Relaxed crystal structures

PdTeBr (P42/mmc), relaxed in r2SCAN+rVV10:
{"group": "P4_2/mmc", "cell": {"a": 7.519, "c": 5.644}, "sites": [["Pd", "4j", 0.2587, 0, 0], ["Te", "4l", 0.2276, 0, 0.5], ["Br", "4k", 0.2443, 0.5, 0.5]]}

YHBr (R-3m), relaxed in r2SCAN+rVV10:
{"group": "R-3m", "cell": {"a": 3.81, "c": 28.82}, "sites": [["Y", "6c", 0, 0, 0.1196], ["H", "6c", 0, 0, 0.196], ["Br", "6c", 0, 0, 0.3884]]}

YCBr (C2/m), relaxed in PBEsol:
{"group": "C2/m", "cell": {"a": 6.896, "b": 3.734, "c": 10.236, "beta": 99.08}, "sites": [["Y", "4i", 0.4103, 0, 0.1437], ["C", "4i", 0.0883, 0, 0.0373], ["Br", "4i", 0.7943, 0, 0.3279]]}

CaNBr (C2/m), relaxed in r2SCAN+rVV10:
{"group": "C2/m", "cell": {"a": 6.989, "b": 3.882, "c": 9.75, "beta": 100.86}, "sites": [["Ca", "4i", 0.4102, 0, 0.1573], ["N", "4i", 0.0858, 0, 0.034], ["Br", "4i", 0.7925, 0, 0.3342]]}

CaSbBr (P4/nmm), relaxed in r2SCAN+rVV10:
{"group": "P4/nmm", "origin": 2, "cell": {"a": 4.256, "c": 9.041}, "sites": [["Sb", "2a", 0.75, 0.25, 0], ["Ca", "2c", 0.25, 0.25, 0.2786], ["Br", "2c", 0.25, 0.25, 0.6171]]}

YGaBr (P-3m1), relaxed in r2SCAN+rVV10:
{"group": "P-3m1", "cell": {"a": 4.083, "c": 10.683}, "sites": [["Y", "2c", 0, 0, 0.1913], ["Ga", "2d", "1/3", "2/3", 0.9685], ["Br", "2d", "1/3", "2/3", 0.356]]}
